Relaxed structures from a DFT study of MoBr adsorbed on Mo(321)

They can include metastable forms and reference structures, such as a clean host or a free molecule. Learned potentials proposed many of the starting structures, and made any amorphous part.

A slab (BrMo67), relaxed in rev-vdW-DF2 with the first 30 atoms held:
68
Lattice="9.9571 0 0 -1.9914 11.1768 0 0 0 25" pbc="T T F"
Mo 0 0 6
Mo 7.966 1.863 6
Mo 5.974 3.726 6
Mo 3.983 5.588 6
Mo 1.991 7.451 6
Mo 0 9.314 6
Mo 2.987 0.532 6.841
Mo 0.996 2.395 6.841
Mo 8.961 4.258 6.841
Mo 6.97 6.121 6.841
Mo 4.978 7.983 6.841
Mo 2.987 9.846 6.841
Mo 5.974 1.065 7.683
Mo 3.983 2.927 7.683
Mo 1.991 4.79 7.683
Mo 0 6.653 7.683
Mo 7.966 8.516 7.683
Mo 5.974 10.379 7.683
Mo 8.961 1.597 8.525
Mo 6.97 3.46 8.525
Mo 4.978 5.322 8.525
Mo 2.987 7.185 8.525
Mo 0.996 9.048 8.525
Mo -0.996 10.911 8.525
Mo 3.983 0.266 9.366
Mo 1.991 2.129 9.366
Mo 0 3.992 9.366
Mo 7.966 5.854 9.366
Mo 5.974 7.717 9.366
Mo 3.983 9.58 9.366
Mo 6.991 0.793 10.223
Mo 4.996 2.648 10.222
Mo 3.007 4.512 10.211
Mo 0.999 6.381 10.173
Mo -0.986 8.245 10.225
Mo 6.991 10.112 10.217
Mo 0.04 1.311 11.076
Mo 8.002 3.165 11.072
Mo 6.015 5.029 11.073
Mo 4.02 6.897 11.051
Mo 2.021 8.762 11.053
Mo 0.049 10.626 11.066
Mo 3.017 1.848 11.932
Mo 1.012 3.723 11.875
Mo -0.965 5.575 11.89
Mo 7.011 7.436 11.896
Mo 5.024 9.286 11.91
Mo 3.027 11.149 11.916
Mo 1.987 6.128 12.701
Mo 7.983 0.516 12.778
Mo 5.986 2.369 12.786
Mo 4.012 4.223 12.795
Mo 0 7.981 12.754
Mo 7.981 9.863 12.779
Mo 0.967 1.093 13.463
Mo 8.964 2.961 13.496
Mo 6.97 4.788 13.488
Mo 4.941 6.627 13.53
Mo 2.954 8.521 13.544
Mo 0.98 10.404 13.495
Mo 7.926 7.164 14.207
Mo 5.951 9.008 14.226
Mo 3.957 10.87 14.249
Mo 3.987 1.511 14.304
Mo 2.033 3.572 14.327
Mo -0.001 5.309 14.251
Mo 2.894 6.021 14.923
Br 3.11 2.578 16.509

A slab (BrMo67), relaxed in rev-vdW-DF2 with the first 30 atoms held:
68
Lattice="9.9571 0 0 -1.9914 11.1768 0 0 0 25" pbc="T T F"
Mo 0 0 6
Mo 7.966 1.863 6
Mo 5.974 3.726 6
Mo 3.983 5.588 6
Mo 1.991 7.451 6
Mo 0 9.314 6
Mo 2.987 0.532 6.841
Mo 0.996 2.395 6.841
Mo 8.961 4.258 6.841
Mo 6.97 6.121 6.841
Mo 4.978 7.983 6.841
Mo 2.987 9.846 6.841
Mo 5.974 1.065 7.683
Mo 3.983 2.927 7.683
Mo 1.991 4.79 7.683
Mo 0 6.653 7.683
Mo 7.966 8.516 7.683
Mo 5.974 10.379 7.683
Mo 8.961 1.597 8.525
Mo 6.97 3.46 8.525
Mo 4.978 5.322 8.525
Mo 2.987 7.185 8.525
Mo 0.996 9.048 8.525
Mo -0.996 10.911 8.525
Mo 3.983 0.266 9.366
Mo 1.991 2.129 9.366
Mo 0 3.992 9.366
Mo 7.966 5.854 9.366
Mo 5.974 7.717 9.366
Mo 3.983 9.58 9.366
Mo 6.991 0.785 10.211
Mo 4.981 2.651 10.177
Mo 2.995 4.521 10.223
Mo 1.017 6.385 10.219
Mo -0.975 8.245 10.22
Mo 6.992 10.102 10.222
Mo 0.037 1.307 11.073
Mo 8.012 3.168 11.059
Mo 6.006 5.035 11.053
Mo 4.028 6.897 11.064
Mo 2.033 8.758 11.07
Mo 0.04 10.621 11.079
Mo 2.996 1.86 11.862
Mo 1.042 3.709 11.905
Mo -0.95 5.565 11.912
Mo 7.01 7.42 11.916
Mo 5.018 9.293 11.919
Mo 3.017 11.155 11.914
Mo 5.968 2.396 12.685
Mo 8.002 0.511 12.832
Mo 3.996 4.252 12.753
Mo 2.007 6.132 12.782
Mo 0.024 7.974 12.772
Mo 7.989 9.83 12.771
Mo 1.01 1.071 13.484
Mo 8.943 2.933 13.542
Mo 6.952 4.772 13.543
Mo 4.959 6.665 13.492
Mo 2.957 8.525 13.49
Mo 0.995 10.416 13.49
Mo 1.984 3.426 14.22
Mo -0.026 5.303 14.234
Mo 7.943 7.147 14.229
Mo 5.946 9.018 14.248
Mo 3.988 1.637 14.276
Mo 4.033 10.867 14.299
Mo 6.825 2.269 14.912
Br 5.197 0.843 16.583

A slab (BrMo67), relaxed in rev-vdW-DF2 with the first 30 atoms held:
68
Lattice="9.9571 0 0 -1.9914 11.1768 0 0 0 25" pbc="T T F"
Mo 0 0 6
Mo 7.966 1.863 6
Mo 5.974 3.726 6
Mo 3.983 5.588 6
Mo 1.991 7.451 6
Mo 0 9.314 6
Mo 2.987 0.532 6.841
Mo 0.996 2.395 6.841
Mo 8.961 4.258 6.841
Mo 6.97 6.121 6.841
Mo 4.978 7.983 6.841
Mo 2.987 9.846 6.841
Mo 5.974 1.065 7.683
Mo 3.983 2.927 7.683
Mo 1.991 4.79 7.683
Mo 0 6.653 7.683
Mo 7.966 8.516 7.683
Mo 5.974 10.379 7.683
Mo 8.961 1.597 8.525
Mo 6.97 3.46 8.525
Mo 4.978 5.322 8.525
Mo 2.987 7.185 8.525
Mo 0.996 9.048 8.525
Mo -0.996 10.911 8.525
Mo 3.983 0.266 9.366
Mo 1.991 2.129 9.366
Mo 0 3.992 9.366
Mo 7.966 5.854 9.366
Mo 5.974 7.717 9.366
Mo 3.983 9.58 9.366
Mo 6.976 0.793 10.175
Mo 4.99 2.656 10.23
Mo 3.005 4.52 10.226
Mo 1.018 6.375 10.224
Mo -0.971 8.239 10.209
Mo 6.992 10.102 10.203
Mo 0.04 1.315 11.06
Mo 7.994 3.166 11.054
Mo 6.017 5.034 11.069
Mo 4.023 6.894 11.075
Mo 2.034 8.754 11.072
Mo 0.042 10.628 11.068
Mo 3.033 1.853 11.902
Mo 1.033 3.702 11.934
Mo -0.971 5.56 11.908
Mo 7.014 7.429 11.906
Mo 5.022 9.299 11.897
Mo 3.02 11.16 11.893
Mo 7.973 0.549 12.704
Mo 5.978 2.395 12.761
Mo 4.007 4.277 12.794
Mo 2 6.097 12.79
Mo 0.037 7.97 12.761
Mo 8.02 9.81 12.781
Mo 0.978 1.009 13.528
Mo 6.956 4.82 13.478
Mo 4.942 6.674 13.491
Mo 2.985 8.531 13.506
Mo 1.016 10.378 13.492
Mo 8.932 2.922 13.575
Mo 3.956 1.576 14.22
Mo 7.944 7.175 14.241
Mo 3.991 10.902 14.241
Mo 1.987 3.383 14.254
Mo -0.062 5.408 14.257
Mo 6.011 9.102 14.251
Mo 8.862 0.342 14.922
Br 0.068 3.572 16.167

A slab (BrMo67), relaxed in rev-vdW-DF2 with the first 30 atoms held:
68
Lattice="9.9571 0 0 -1.9914 11.1768 0 0 0 25" pbc="T T F"
Mo 0 0 6
Mo 7.966 1.863 6
Mo 5.974 3.726 6
Mo 3.983 5.588 6
Mo 1.991 7.451 6
Mo 0 9.314 6
Mo 2.987 0.532 6.841
Mo 0.996 2.395 6.841
Mo 8.961 4.258 6.841
Mo 6.97 6.121 6.841
Mo 4.978 7.983 6.841
Mo 2.987 9.846 6.841
Mo 5.974 1.065 7.683
Mo 3.983 2.927 7.683
Mo 1.991 4.79 7.683
Mo 0 6.653 7.683
Mo 7.966 8.516 7.683
Mo 5.974 10.379 7.683
Mo 8.961 1.597 8.525
Mo 6.97 3.46 8.525
Mo 4.978 5.322 8.525
Mo 2.987 7.185 8.525
Mo 0.996 9.048 8.525
Mo -0.996 10.911 8.525
Mo 3.983 0.266 9.366
Mo 1.991 2.129 9.366
Mo 0 3.992 9.366
Mo 7.966 5.854 9.366
Mo 5.974 7.717 9.366
Mo 3.983 9.58 9.366
Mo 6.968 0.788 10.178
Mo 4.982 2.653 10.228
Mo 3.006 4.529 10.215
Mo 1.017 6.384 10.221
Mo -0.972 8.241 10.213
Mo 6.991 10.104 10.208
Mo 0.032 1.308 11.053
Mo 7.994 3.169 11.058
Mo 6.013 5.033 11.062
Mo 4.022 6.896 11.074
Mo 2.038 8.761 11.075
Mo 0.042 10.627 11.075
Mo 4.995 0.002 11.912
Mo 2.997 1.868 11.858
Mo 1.038 3.7 11.91
Mo -0.959 5.558 11.912
Mo 7.012 7.424 11.911
Mo 5.022 9.298 11.903
Mo 7.951 0.542 12.722
Mo 5.953 2.397 12.753
Mo 3.991 4.257 12.781
Mo 2.009 6.104 12.774
Mo 0.029 7.966 12.765
Mo 8.017 9.812 12.793
Mo 0.966 1.051 13.531
Mo 8.923 2.947 13.543
Mo 6.942 4.801 13.482
Mo 4.946 6.666 13.489
Mo 2.993 8.557 13.505
Mo 1.014 10.401 13.474
Mo 1.984 3.415 14.239
Mo -0.038 5.284 14.229
Mo 7.937 7.151 14.232
Mo 3.93 1.61 14.294
Mo 6.014 9.082 14.267
Mo 4.019 10.87 14.308
Mo 8.877 0.355 14.922
Br 5.163 0.893 16.471

A slab (BrMo67), relaxed in rev-vdW-DF2 with the first 30 atoms held:
68
Lattice="9.9571 0 0 -1.9914 11.1768 0 0 0 25" pbc="T T F"
Mo 0 0 6
Mo 7.966 1.863 6
Mo 5.974 3.726 6
Mo 3.983 5.588 6
Mo 1.991 7.451 6
Mo 0 9.314 6
Mo 2.987 0.532 6.841
Mo 0.996 2.395 6.841
Mo 8.961 4.258 6.841
Mo 6.97 6.121 6.841
Mo 4.978 7.983 6.841
Mo 2.987 9.846 6.841
Mo 5.974 1.065 7.683
Mo 3.983 2.927 7.683
Mo 1.991 4.79 7.683
Mo 0 6.653 7.683
Mo 7.966 8.516 7.683
Mo 5.974 10.379 7.683
Mo 8.961 1.597 8.525
Mo 6.97 3.46 8.525
Mo 4.978 5.322 8.525
Mo 2.987 7.185 8.525
Mo 0.996 9.048 8.525
Mo -0.996 10.911 8.525
Mo 3.983 0.266 9.366
Mo 1.991 2.129 9.366
Mo 0 3.992 9.366
Mo 7.966 5.854 9.366
Mo 5.974 7.717 9.366
Mo 3.983 9.58 9.366
Mo 6.993 0.787 10.209
Mo 4.999 2.654 10.212
Mo 2.994 4.517 10.176
Mo 1.008 6.38 10.226
Mo -0.974 8.242 10.221
Mo 6.994 10.106 10.215
Mo 6.004 5.036 11.048
Mo 0.037 1.315 11.075
Mo 8.006 3.171 11.085
Mo 4.021 6.894 11.064
Mo 2.034 8.764 11.065
Mo 0.041 10.619 11.07
Mo 3.022 1.845 11.895
Mo 1.015 3.72 11.904
Mo -0.958 5.562 11.906
Mo 7.014 7.425 11.914
Mo 5.022 9.285 11.91
Mo 3.032 11.144 11.91
Mo 3.973 4.266 12.719
Mo 7.995 0.525 12.769
Mo 6.021 2.361 12.762
Mo 2.015 6.152 12.751
Mo 0.022 7.988 12.791
Mo 7.997 9.834 12.774
Mo 1.004 1.087 13.499
Mo 8.982 2.872 13.541
Mo 6.916 4.773 13.548
Mo 4.973 6.671 13.538
Mo 2.965 8.544 13.5
Mo 0.968 10.376 13.492
Mo 4.032 1.628 14.247
Mo 2.017 3.49 14.239
Mo -0.023 5.308 14.215
Mo 7.926 7.237 14.238
Mo 5.953 9.027 14.234
Mo 3.962 10.886 14.238
Mo 4.82 3.997 14.942
Br 8.194 3.977 15.882
